Relaxed structures: Fm-3m LiF(100) on Pnma PrScO3(101)

8 cells of LiF(100) on 1 of PrScO3(101), with [010] along [010]; the film is strained by +1.8% and +1.3% in the plane and −0.8% along its normal. The learned potential PET-MAD placed the film on the substrate, for up to three pairs of terminations. DFT then relaxed up to 6 Å on each side of the interface, with the rest of the substrate held and the rest of the film rigid, and the same atoms of each slab alone.

The interface (72 F, 72 Li, 60 O, 20 Pr and 20 Sc atoms), relaxed in r2SCAN+rVV10:
244
Lattice="8.0379 0 0 0 8.0714 0 0 0 51.2" pbc="T T F"
O 2.011 2.83 6.88
Pr 2.009 4.877 7.707
Pr 2.01 0.899 7.902
O 0.371 6.973 8.012
O 3.645 6.98 8.012
O 4.584 3.846 8.161
O 7.474 3.849 8.162
Pr 6.029 1.946 8.332
Pr 6.029 5.671 8.323
O 6.03 7.876 9.489
O 0.379 1.5 9.603
O 3.648 1.501 9.6
O 2.01 4.112 9.861
Sc 4.027 7.534 9.997
Sc 8.031 7.531 9.996
Sc 0.013 3.546 10.126
Sc 4.008 3.548 10.128
O 6.029 2.918 10.402
O 4.497 5.546 10.492
O 7.571 5.545 10.499
O 2.01 7.368 10.587
Pr 2.01 1.383 11.864
Pr 2.009 5.427 11.971
O 0.431 3.173 12.132
O 3.587 3.177 12.132
O 4.42 7.977 12.107
O 7.639 7.978 12.107
Pr 6.032 5.84 12.277
Pr 6.031 1.658 12.382
O 6.028 3.872 13.578
O 0.442 5.628 13.746
O 3.577 5.628 13.746
O 2.01 0.143 13.874
Sc 0 3.62 14.146
Sc 4.019 3.62 14.146
Sc 0 7.655 14.146
Sc 4.019 7.655 14.146
O 6.028 7.097 14.417
O 4.461 1.611 14.546
O 7.596 1.611 14.546
O 2.01 3.367 14.713
Pr 2.01 5.537 15.889
Pr 2.01 1.392 16.002
O 4.461 4.089 16.158
O 7.596 4.089 16.158
O 0.442 7.325 16.167
O 3.577 7.325 16.167
Pr 6.028 1.95 16.323
Pr 6.028 5.877 16.436
O 6.028 8.046 17.611
O 0.442 1.731 17.779
O 3.577 1.731 17.779
O 2.01 4.317 17.907
Sc 0 3.758 18.179
Sc 4.019 3.758 18.179
Sc 0 7.794 18.179
Sc 4.019 7.794 18.179
O 6.028 3.2 18.451
O 4.461 5.785 18.579
O 7.596 5.785 18.579
O 2.01 7.542 18.747
Pr 2.01 1.64 19.922
Pr 2.01 5.566 20.035
O 4.461 0.192 20.191
O 7.596 0.192 20.191
O 0.442 3.428 20.2
O 3.577 3.428 20.2
Pr 6.028 6.125 20.356
Pr 6.028 1.98 20.469
O 6.028 4.174 21.657
O 2.009 0.481 21.936
O 0.451 5.908 21.858
O 3.568 5.908 21.858
Sc 0.014 3.869 22.165
Sc 4.005 3.869 22.164
Sc 0.028 7.949 22.219
Sc 3.991 7.949 22.218
O 6.029 7.343 22.533
O 4.495 1.877 22.575
O 7.562 1.877 22.576
O 2.009 3.64 22.696
Pr 2.01 5.74 24.028
Pr 2.008 1.808 24.183
O 4.418 4.218 24.157
O 7.637 4.218 24.157
O 0.581 7.716 24.232
O 3.438 7.717 24.231
Pr 6.028 2.184 24.4
Pr 6.028 5.903 24.443
O 6.028 0.023 25.623
O 2.008 3.995 25.652
O 0.224 1.864 25.937
O 3.792 1.864 25.937
Sc 0.044 3.96 26.139
Sc 3.973 3.959 26.138
Sc 4.126 7.96 26.076
Sc 7.929 7.96 26.077
O 6.027 3.757 26.308
O 4.054 5.987 26.291
O 7.998 5.987 26.292
Li 6.027 3.86 28.241
Li 0.039 1.905 28.344
Li 3.977 1.905 28.343
F 0.073 3.891 28.341
F 3.943 3.892 28.341
Li 4.042 5.965 28.265
Li 8.011 5.965 28.265
F 0.043 8.012 28.276
F 3.973 8.012 28.276
F 6.027 1.817 28.493
F 2.008 1.871 28.519
Li 2.008 3.972 28.535
F 2.008 5.991 28.532
F 6.026 6.034 28.529
Li 2.008 7.95 28.638
Li 6.027 7.962 28.581
F 0 1.899 30.411
Li 2.008 1.927 30.428
F 4.016 1.899 30.411
Li 6.027 1.931 30.391
F 2.008 3.93 30.432
Li 4.042 3.936 30.415
F 6.027 3.919 30.38
Li 8.012 3.936 30.415
Li 2.008 5.936 30.427
Li 6.027 5.915 30.392
F 4.017 5.958 30.421
F 8.037 5.958 30.421
F 2.008 7.967 30.474
Li 4.028 7.959 30.49
F 6.027 7.97 30.456
Li 8.026 7.959 30.489
F 2.008 1.915 32.402
Li 4.022 1.919 32.389
F 6.027 1.916 32.394
Li 8.032 1.919 32.389
Li 2.008 3.93 32.398
F 4.022 3.926 32.386
Li 6.027 3.926 32.388
F 8.032 3.926 32.386
F 2.008 5.942 32.405
Li 4.022 5.938 32.389
F 6.027 5.938 32.397
Li 8.032 5.938 32.389
Li 2.008 7.963 32.42
F 4.019 7.966 32.408
Li 6.027 7.963 32.41
F 8.034 7.966 32.408
Li 2.008 1.909 34.368
F 4.017 1.909 34.368
Li 6.027 1.909 34.368
F 8.036 1.909 34.368
F 2.008 3.927 34.368
Li 4.017 3.927 34.368
F 6.027 3.927 34.368
Li 8.036 3.927 34.368
Li 2.008 5.945 34.368
F 4.017 5.945 34.368
Li 6.027 5.945 34.368
F 8.036 5.945 34.368
F 2.008 7.963 34.368
Li 4.017 7.963 34.368
F 6.027 7.963 34.368
Li 8.036 7.963 34.368
F 2.008 1.909 36.337
Li 4.017 1.909 36.337
F 6.027 1.909 36.337
Li 8.036 1.909 36.337
Li 2.008 3.927 36.337
F 4.017 3.927 36.337
Li 6.027 3.927 36.337
F 8.036 3.927 36.337
F 2.008 5.945 36.337
Li 4.017 5.945 36.337
F 6.027 5.945 36.337
Li 8.036 5.945 36.337
Li 2.008 7.963 36.337
F 4.017 7.963 36.337
Li 6.027 7.963 36.337
F 8.036 7.963 36.337
Li 2.008 1.909 38.305
F 4.017 1.909 38.305
Li 6.027 1.909 38.305
F 8.036 1.909 38.305
F 2.008 3.927 38.305
Li 4.017 3.927 38.305
F 6.027 3.927 38.305
Li 8.036 3.927 38.305
Li 2.008 5.945 38.305
F 4.017 5.945 38.305
Li 6.027 5.945 38.305
F 8.036 5.945 38.305
F 2.008 7.963 38.305
Li 4.017 7.963 38.305
F 6.027 7.963 38.305
Li 8.036 7.963 38.305
F 2.008 1.909 40.273
Li 4.017 1.909 40.273
F 6.027 1.909 40.273
Li 8.036 1.909 40.273
Li 2.008 3.927 40.273
F 4.017 3.927 40.273
Li 6.027 3.927 40.273
F 8.036 3.927 40.273
F 2.008 5.945 40.273
Li 4.017 5.945 40.273
F 6.027 5.945 40.273
Li 8.036 5.945 40.273
Li 2.008 7.963 40.273
F 4.017 7.963 40.273
Li 6.027 7.963 40.273
F 8.036 7.963 40.273
F 0 1.909 42.243
F 4.019 1.909 42.243
F 2.009 3.927 42.243
F 6.028 3.927 42.243
F 0 5.945 42.243
F 4.019 5.945 42.243
F 2.009 7.963 42.243
F 6.028 7.963 42.243
Li 2.014 1.911 42.255
Li 6.033 1.911 42.255
Li 0.004 3.929 42.255
Li 4.023 3.929 42.255
Li 2.014 5.947 42.255
Li 6.033 5.947 42.255
Li 0.004 7.965 42.255
Li 4.023 7.965 42.255
Li 0.001 1.908 44.173
Li 4.02 1.908 44.173
Li 2.011 3.926 44.173
Li 6.029 3.926 44.173
Li 0.001 5.944 44.173
Li 4.02 5.944 44.173
Li 2.011 7.961 44.173
Li 6.029 7.961 44.173
F 2.011 1.91 44.253
F 6.03 1.91 44.253
F 0.001 3.928 44.253
F 4.02 3.928 44.253
F 2.011 5.946 44.253
F 6.03 5.946 44.253
F 0.001 7.964 44.253
F 4.02 7.964 44.253

The strained slab of Fm-3m LiF(100) alone (72 F and 72 Li atoms), relaxed in r2SCAN+rVV10:
144
Lattice="8.0379 0 0 0 8.0714 0 0 0 30.24" pbc="T T F"
F 2.004 1.909 7.218
F 6.023 1.908 7.218
F 4.014 3.926 7.219
F 8.033 3.926 7.218
F 2.005 5.944 7.218
F 6.023 5.944 7.218
F 4.013 7.962 7.218
F 8.033 7.962 7.217
Li 4.014 1.907 7.277
Li 8.034 1.905 7.277
Li 2.005 3.923 7.279
Li 6.025 3.924 7.278
Li 4.014 5.941 7.277
Li 8.034 5.942 7.278
Li 2.008 7.958 7.275
Li 6.024 7.96 7.277
Li 2.003 1.905 9.201
F 4.013 1.908 9.213
Li 6.023 1.907 9.2
F 8.033 1.908 9.213
F 2.004 3.926 9.213
Li 4.013 3.925 9.201
F 6.023 3.926 9.213
Li 8.032 3.924 9.2
Li 2.003 5.943 9.201
F 4.013 5.944 9.213
Li 6.022 5.943 9.2
F 8.033 5.944 9.213
F 2.004 7.962 9.213
Li 4.013 7.961 9.201
F 6.023 7.962 9.213
Li 8.033 7.961 9.201
F 2.003 1.909 11.182
Li 4.012 1.906 11.182
F 6.022 1.909 11.182
Li 8.03 1.908 11.182
Li 2.003 3.925 11.182
F 4.013 3.927 11.182
Li 6.021 3.925 11.182
F 8.031 3.926 11.182
F 2.003 5.945 11.182
Li 4.012 5.943 11.182
F 6.022 5.945 11.182
Li 8.031 5.943 11.182
Li 2.001 7.961 11.183
F 4.013 7.963 11.182
Li 6.021 7.96 11.182
F 8.032 7.962 11.182
Li 2.002 1.909 13.154
F 4.011 1.909 13.154
Li 6.021 1.909 13.154
F 8.03 1.909 13.154
F 2.002 3.927 13.154
Li 4.011 3.927 13.154
F 6.021 3.927 13.154
Li 8.03 3.927 13.154
Li 2.002 5.945 13.154
F 4.011 5.945 13.154
Li 6.021 5.945 13.154
F 8.03 5.945 13.154
F 2.002 7.963 13.154
Li 4.011 7.963 13.154
F 6.021 7.963 13.154
Li 8.03 7.963 13.154
F 2.002 1.909 15.122
Li 4.011 1.909 15.122
F 6.021 1.909 15.122
Li 8.03 1.909 15.122
Li 2.002 3.927 15.122
F 4.011 3.927 15.122
Li 6.021 3.927 15.122
F 8.03 3.927 15.122
F 2.002 5.945 15.122
Li 4.011 5.945 15.122
F 6.021 5.945 15.122
Li 8.03 5.945 15.122
Li 2.002 7.963 15.122
F 4.011 7.963 15.122
Li 6.021 7.963 15.122
F 8.03 7.963 15.122
Li 2.002 1.909 17.09
F 4.011 1.909 17.09
Li 6.021 1.909 17.09
F 8.03 1.909 17.09
F 2.002 3.927 17.09
Li 4.011 3.927 17.09
F 6.021 3.927 17.09
Li 8.03 3.927 17.09
Li 2.002 5.945 17.09
F 4.011 5.945 17.09
Li 6.021 5.945 17.09
F 8.03 5.945 17.09
F 2.002 7.963 17.09
Li 4.011 7.963 17.09
F 6.021 7.963 17.09
Li 8.03 7.963 17.09
F 2.002 1.909 19.058
Li 4.011 1.909 19.058
F 6.021 1.909 19.058
Li 8.03 1.909 19.058
Li 2.002 3.927 19.058
F 4.011 3.927 19.058
Li 6.021 3.927 19.058
F 8.03 3.927 19.058
F 2.002 5.945 19.058
Li 4.011 5.945 19.058
F 6.021 5.945 19.058
Li 8.03 5.945 19.058
Li 2.002 7.963 19.058
F 4.011 7.963 19.058
Li 6.021 7.963 19.058
F 8.03 7.963 19.058
Li 2.008 1.911 21.041
F 4.013 1.909 21.029
Li 6.027 1.911 21.041
F 8.031 1.909 21.029
F 2.003 3.927 21.029
Li 4.017 3.929 21.041
F 6.022 3.927 21.029
Li 8.036 3.929 21.041
Li 2.008 5.947 21.041
F 4.013 5.944 21.029
Li 6.027 5.947 21.041
F 8.031 5.944 21.029
F 2.003 7.962 21.029
Li 4.017 7.965 21.041
F 6.022 7.962 21.029
Li 8.036 7.965 21.041
F 2.005 1.91 23.038
Li 4.014 1.908 22.958
F 6.024 1.91 23.038
Li 8.033 1.908 22.958
Li 2.005 3.925 22.958
F 4.014 3.928 23.038
Li 6.024 3.925 22.958
F 8.033 3.928 23.038
F 2.005 5.945 23.038
Li 4.014 5.943 22.958
F 6.024 5.945 23.038
Li 8.033 5.943 22.958
Li 2.005 7.961 22.958
F 4.014 7.963 23.038
Li 6.024 7.961 22.958
F 8.033 7.963 23.038

The interface (72 F, 72 Li, 60 O, 20 Pr and 20 Sc atoms), relaxed in r2SCAN+rVV10:
244
Lattice="8.0379 0 0 0 8.0714 0 0 0 50.4" pbc="T T F"
O 4.135 5.457 6.631
O 7.903 5.454 6.631
O 2.01 7.694 6.666
Sc 4.035 7.48 6.765
Sc 8.022 7.479 6.766
Sc 0.097 3.513 6.879
Sc 3.92 3.512 6.878
O 4.249 1.53 7
O 7.807 1.53 7
O 2.009 3.425 7.294
O 6.029 7.508 7.301
Pr 2.009 1.236 8.567
Pr 2.015 5.55 8.607
Pr 6.028 1.5 8.73
O 4.566 3.711 8.717
O 7.487 3.71 8.717
Pr 6.033 5.697 8.794
O 0.374 7.226 8.768
O 3.644 7.232 8.768
O 6.028 7.763 10.261
O 0.466 1.474 10.396
O 3.552 1.475 10.397
O 2.008 4.044 10.43
Sc 4.06 3.476 10.748
Sc 7.995 3.475 10.746
Sc 4.044 7.553 10.787
Sc 8.013 7.551 10.787
O 6.027 2.903 11.043
O 4.425 5.516 11.114
O 7.631 5.515 11.114
O 2.01 7.264 11.318
Pr 2.01 1.362 12.493
Pr 2.01 5.289 12.606
O 0.442 3.15 12.771
O 3.577 3.15 12.771
O 4.461 7.986 12.762
O 7.596 7.986 12.762
Pr 6.028 5.848 12.927
Pr 6.028 1.703 13.04
O 6.028 3.872 14.216
O 0.442 5.628 14.383
O 3.577 5.628 14.383
O 2.01 0.143 14.512
Sc 0 3.62 14.783
Sc 4.019 3.62 14.783
Sc 0 7.655 14.783
Sc 4.019 7.655 14.783
O 6.028 7.097 15.055
O 4.461 1.611 15.183
O 7.596 1.611 15.183
O 2.01 3.367 15.351
Pr 2.01 5.537 16.526
Pr 2.01 1.392 16.639
O 4.461 4.089 16.796
O 7.596 4.089 16.796
O 0.442 7.325 16.805
O 3.577 7.325 16.805
Pr 6.028 1.95 16.961
Pr 6.028 5.877 17.074
O 6.028 8.046 18.249
O 0.442 1.731 18.417
O 3.577 1.731 18.417
O 2.01 4.317 18.545
Sc 0 3.758 18.817
Sc 4.019 3.758 18.817
Sc 0 7.794 18.817
Sc 4.019 7.794 18.817
O 6.028 3.2 19.088
O 4.461 5.785 19.217
O 7.596 5.785 19.217
O 2.01 7.542 19.384
Pr 2.01 1.669 20.516
Pr 2.01 5.559 20.663
O 4.444 0.212 20.811
O 7.612 0.212 20.811
O 0.423 3.451 20.852
O 3.597 3.451 20.852
Pr 6.028 6.052 20.986
Pr 6.028 1.99 21.118
O 6.029 4.106 22.363
O 2.009 0.467 22.517
O 0.476 5.899 22.454
O 3.544 5.899 22.453
Sc 0.009 7.908 22.818
Sc 4.009 7.908 22.819
Sc 0.026 3.92 22.935
Sc 3.994 3.92 22.936
O 6.028 7.369 22.997
O 4.412 1.889 23.32
O 7.645 1.889 23.32
O 2.01 3.589 23.519
Pr 2.009 1.435 24.629
Pr 2.007 5.777 24.638
O 0.554 7.598 24.78
O 3.463 7.597 24.78
O 4.427 4.481 24.919
O 7.631 4.482 24.919
Pr 6.028 2.433 24.955
Pr 6.029 6.386 25.078
O 6.028 0.455 25.929
F 2.008 2.037 27.335
F 2.007 6.032 27.523
Li 6.027 0.202 27.698
F 6.027 6.058 27.736
Li 2.007 0.013 27.843
Li 4.032 2.049 27.921
Li 8.02 2.05 27.922
F 6.026 2.266 27.927
Li 2.007 4.057 27.882
Li 0.034 6.123 27.877
Li 3.981 6.123 27.876
F 0.085 0.058 27.987
F 3.929 0.058 27.987
F 0.041 4.073 27.964
F 3.973 4.073 27.964
Li 6.025 4.144 27.993
Li 4.024 0.059 29.85
F 0.024 6.112 29.849
F 3.99 6.112 29.849
Li 6.026 6.163 29.834
F 2.007 0.06 29.875
F 6.026 0.076 29.857
Li 8.029 0.059 29.85
F 0.043 2.081 29.873
F 3.971 2.082 29.873
Li 6.026 2.09 29.854
Li 0.004 4.101 29.86
F 2.007 4.08 29.859
Li 4.01 4.101 29.86
F 6.026 4.147 29.905
Li 2.007 6.115 29.912
Li 2.007 2.056 29.978
Li 2.007 0.056 31.846
F 4.016 0.065 31.842
Li 6.026 0.07 31.826
F 8.037 0.065 31.842
Li 4.027 2.083 31.846
F 6.026 2.09 31.832
Li 8.025 2.083 31.846
F 0.004 4.104 31.844
Li 2.007 4.104 31.85
F 4.011 4.105 31.844
Li 6.026 4.117 31.836
F 2.007 6.115 31.841
Li 4.026 6.122 31.836
F 6.026 6.133 31.833
Li 8.026 6.122 31.836
F 2.007 2.082 31.864
F 2.007 0.069 33.812
Li 4.017 0.069 33.812
F 6.026 0.069 33.812
Li 8.036 0.069 33.812
Li 2.007 2.087 33.812
F 4.017 2.087 33.812
Li 6.026 2.087 33.812
F 8.036 2.087 33.812
F 2.007 4.105 33.812
Li 4.017 4.105 33.812
F 6.026 4.105 33.812
Li 8.036 4.105 33.812
Li 2.007 6.123 33.812
F 4.017 6.123 33.812
Li 6.026 6.123 33.812
F 8.036 6.123 33.812
Li 2.007 0.069 35.78
F 4.017 0.069 35.78
Li 6.026 0.069 35.78
F 8.036 0.069 35.78
F 2.007 2.087 35.78
Li 4.017 2.087 35.78
F 6.026 2.087 35.78
Li 8.036 2.087 35.78
Li 2.007 4.105 35.78
F 4.017 4.105 35.78
Li 6.026 4.105 35.78
F 8.036 4.105 35.78
F 2.007 6.123 35.78
Li 4.017 6.123 35.78
F 6.026 6.123 35.78
Li 8.036 6.123 35.78
F 2.007 0.069 37.748
Li 4.017 0.069 37.748
F 6.026 0.069 37.748
Li 8.036 0.069 37.748
Li 2.007 2.087 37.748
F 4.017 2.087 37.748
Li 6.026 2.087 37.748
F 8.036 2.087 37.748
F 2.007 4.105 37.748
Li 4.017 4.105 37.748
F 6.026 4.105 37.748
Li 8.036 4.105 37.748
Li 2.007 6.123 37.748
F 4.017 6.123 37.748
Li 6.026 6.123 37.748
F 8.036 6.123 37.748
Li 2.007 0.069 39.717
F 4.017 0.069 39.717
Li 6.026 0.069 39.717
F 8.036 0.069 39.717
F 2.007 2.087 39.717
Li 4.017 2.087 39.717
F 6.026 2.087 39.717
Li 8.036 2.087 39.717
Li 2.007 4.105 39.717
F 4.017 4.105 39.717
Li 6.026 4.105 39.717
F 8.036 4.105 39.717
F 2.007 6.123 39.717
Li 4.017 6.123 39.717
F 6.026 6.123 39.717
Li 8.036 6.123 39.717
Li 0.004 0.071 41.699
F 2.008 0.069 41.687
Li 4.022 0.071 41.699
F 6.027 0.069 41.687
Li 2.013 2.089 41.699
F 4.018 2.086 41.687
Li 6.032 2.089 41.699
F 8.037 2.086 41.687
Li 0.004 4.107 41.699
F 2.008 4.104 41.687
Li 4.022 4.107 41.699
F 6.027 4.104 41.687
Li 2.013 6.124 41.699
F 4.018 6.122 41.687
Li 6.032 6.124 41.699
F 8.037 6.122 41.687
Li 2.01 0.067 43.617
Li 6.029 0.067 43.617
Li 0 2.085 43.617
Li 4.019 2.085 43.617
Li 2.01 4.103 43.617
Li 6.029 4.103 43.617
Li 0 6.121 43.617
Li 4.019 6.121 43.617
F 0 0.07 43.697
F 4.019 0.07 43.697
F 2.01 2.087 43.697
F 6.029 2.087 43.697
F 0 4.105 43.697
F 4.019 4.105 43.697
F 2.01 6.123 43.697
F 6.029 6.123 43.697

The interface (72 F, 72 Li, 60 O, 20 Pr and 20 Sc atoms), relaxed in r2SCAN+rVV10:
244
Lattice="8.0379 0 0 0 8.0714 0 0 0 51.2" pbc="T T F"
O 4.6 3.703 6.52
O 7.45 3.705 6.521
Pr 6.03 1.883 6.81
Pr 6.026 5.369 6.886
O 6.029 7.668 7.595
O 0.041 1.498 8.218
O 3.977 1.498 8.219
Sc 0.085 3.541 8.443
Sc 3.933 3.54 8.446
O 2.008 3.864 8.627
Sc 4.053 7.644 8.636
Sc 8.004 7.644 8.636
O 4.4 5.605 8.801
O 7.658 5.606 8.801
O 6.028 3.29 8.866
O 2.009 7.462 9.023
Pr 2.011 1.565 10.285
Pr 2.011 5.444 10.362
O 4.523 7.91 10.531
O 7.535 7.911 10.531
O 0.303 3.148 10.594
O 3.715 3.151 10.594
Pr 6.03 1.818 10.721
Pr 6.03 5.74 10.683
O 6.029 3.878 12.081
O 0.442 5.628 12.169
O 3.577 5.628 12.169
O 2.01 0.143 12.297
Sc 0 3.62 12.569
Sc 4.019 3.62 12.569
Sc 0 7.655 12.569
Sc 4.019 7.655 12.569
O 6.028 7.097 12.84
O 4.461 1.611 12.969
O 7.596 1.611 12.969
O 2.01 3.367 13.136
Pr 2.01 5.537 14.312
Pr 2.01 1.392 14.425
O 4.461 4.089 14.581
O 7.596 4.089 14.581
O 0.442 7.325 14.59
O 3.577 7.325 14.59
Pr 6.028 1.95 14.746
Pr 6.028 5.877 14.859
O 6.028 8.046 16.034
O 0.442 1.731 16.202
O 3.577 1.731 16.202
O 2.01 4.317 16.33
Sc 0 3.758 16.602
Sc 4.019 3.758 16.602
Sc 0 7.794 16.602
Sc 4.019 7.794 16.602
O 6.028 3.2 16.874
O 4.461 5.785 17.002
O 7.596 5.785 17.002
O 2.01 7.542 17.17
Pr 2.01 1.64 18.345
Pr 2.01 5.566 18.458
O 4.461 0.192 18.614
O 7.596 0.192 18.614
O 0.442 3.428 18.623
O 3.577 3.428 18.623
Pr 6.028 6.125 18.779
Pr 6.028 1.98 18.892
O 6.028 4.149 20.068
O 0.442 5.906 20.235
O 3.577 5.906 20.235
O 2.01 0.42 20.364
Sc 0 3.897 20.635
Sc 4.019 3.897 20.635
Sc 0 7.933 20.635
Sc 4.019 7.933 20.635
O 6.028 7.374 20.907
O 4.452 1.884 21.059
O 7.604 1.884 21.06
O 2.009 3.625 21.121
Pr 2.009 5.693 22.416
Pr 2.008 1.734 22.483
O 4.312 4.433 22.598
O 7.742 4.432 22.599
O 0.512 7.657 22.661
O 3.504 7.658 22.66
Pr 6.026 2.122 22.845
Pr 6.027 6.01 22.934
O 6.026 0.111 24.146
O 0.38 1.953 24.334
O 3.635 1.953 24.331
O 2.006 4.288 24.353
Sc 0.043 7.989 24.547
Sc 3.97 7.989 24.546
O 6.026 3.72 24.553
Sc 4.092 4.021 24.726
Sc 7.958 4.02 24.728
O 4.078 6.074 25.009
O 7.97 6.073 25.013
O 2.004 7.963 25.502
Pr 2.002 2.174 26.262
Pr 2.002 5.731 26.324
O 3.513 3.816 26.649
O 0.508 3.812 26.65
Li 4.169 3.509 28.39
Li 0.058 3.514 28.452
F 0.285 1.269 28.588
F 4.042 1.277 28.679
F 2.155 7.273 28.676
Li 6.12 1.39 28.791
F 6.144 3.377 28.803
Li 6.143 5.394 28.808
F 6.162 7.422 28.818
F 4.1 5.441 28.909
F 0.217 5.466 28.879
Li 0.117 7.405 28.909
Li 4.163 7.384 28.909
F 2.117 3.271 28.959
Li 2.156 1.297 29.103
Li 2.168 5.207 29.183
Li 0.102 1.4 30.837
Li 4.178 1.4 30.824
F 6.164 1.351 30.76
Li 6.149 3.375 30.753
Li 0.098 5.34 30.839
F 6.165 5.398 30.814
F 0.149 7.439 30.821
F 4.133 7.429 30.829
Li 6.158 7.408 30.805
F 2.134 1.293 30.896
Li 2.137 3.312 30.879
F 0.117 3.352 30.859
F 4.149 3.351 30.878
Li 4.192 5.332 30.851
F 2.139 5.381 30.945
Li 2.143 7.364 30.912
F 0.115 1.345 32.812
Li 2.138 1.34 32.843
F 4.16 1.343 32.812
Li 6.156 1.359 32.81
Li 0.111 3.367 32.808
F 2.134 3.351 32.834
Li 4.162 3.363 32.812
F 6.157 3.364 32.81
F 0.116 5.392 32.817
F 4.162 5.392 32.821
Li 6.159 5.379 32.812
Li 0.118 7.407 32.811
F 2.137 7.399 32.836
Li 4.159 7.407 32.811
F 6.159 7.411 32.794
Li 2.138 5.37 32.852
Li 0.127 1.35 34.788
F 2.136 1.35 34.788
Li 4.146 1.35 34.788
F 6.155 1.35 34.788
F 0.127 3.368 34.788
Li 2.136 3.368 34.788
F 4.146 3.368 34.788
Li 6.155 3.368 34.788
Li 0.127 5.386 34.788
F 2.136 5.386 34.788
Li 4.146 5.386 34.788
F 6.155 5.386 34.788
F 0.127 7.404 34.788
Li 2.136 7.404 34.788
F 4.146 7.404 34.788
Li 6.155 7.404 34.788
F 0.127 1.35 36.756
Li 2.136 1.35 36.756
F 4.146 1.35 36.756
Li 6.155 1.35 36.756
Li 0.127 3.368 36.756
F 2.136 3.368 36.756
Li 4.146 3.368 36.756
F 6.155 3.368 36.756
F 0.127 5.386 36.756
Li 2.136 5.386 36.756
F 4.146 5.386 36.756
Li 6.155 5.386 36.756
Li 0.127 7.404 36.756
F 2.136 7.404 36.756
Li 4.146 7.404 36.756
F 6.155 7.404 36.756
Li 0.127 1.35 38.724
F 2.136 1.35 38.724
Li 4.146 1.35 38.724
F 6.155 1.35 38.724
F 0.127 3.368 38.724
Li 2.136 3.368 38.724
F 4.146 3.368 38.724
Li 6.155 3.368 38.724
Li 0.127 5.386 38.724
F 2.136 5.386 38.724
Li 4.146 5.386 38.724
F 6.155 5.386 38.724
F 0.127 7.404 38.724
Li 2.136 7.404 38.724
F 4.146 7.404 38.724
Li 6.155 7.404 38.724
F 0.127 1.35 40.692
Li 2.136 1.35 40.692
F 4.146 1.35 40.692
Li 6.155 1.35 40.692
Li 0.127 3.368 40.692
F 2.136 3.368 40.692
Li 4.146 3.368 40.692
F 6.155 3.368 40.692
F 0.127 5.386 40.692
Li 2.136 5.386 40.692
F 4.146 5.386 40.692
Li 6.155 5.386 40.692
Li 0.127 7.404 40.692
F 2.136 7.404 40.692
Li 4.146 7.404 40.692
F 6.155 7.404 40.692
F 2.138 1.35 42.663
F 6.157 1.35 42.663
Li 0.133 1.352 42.675
Li 4.152 1.352 42.675
F 0.128 3.368 42.663
Li 2.142 3.37 42.675
F 4.147 3.368 42.663
Li 6.161 3.37 42.675
Li 0.133 5.388 42.675
F 2.138 5.386 42.663
Li 4.152 5.388 42.675
F 6.157 5.386 42.663
F 0.128 7.403 42.663
Li 2.142 7.406 42.675
F 4.147 7.403 42.663
Li 6.161 7.406 42.675
Li 2.139 1.349 44.592
Li 6.158 1.349 44.592
Li 0.13 3.366 44.592
Li 4.149 3.366 44.592
Li 2.139 5.384 44.592
Li 6.158 5.384 44.592
Li 0.13 7.402 44.592
Li 4.149 7.402 44.592
F 0.13 1.351 44.672
F 4.149 1.351 44.672
F 2.139 3.369 44.672
F 6.158 3.369 44.672
F 0.13 5.386 44.672
F 4.149 5.386 44.672
F 2.139 7.404 44.672
F 6.158 7.404 44.672
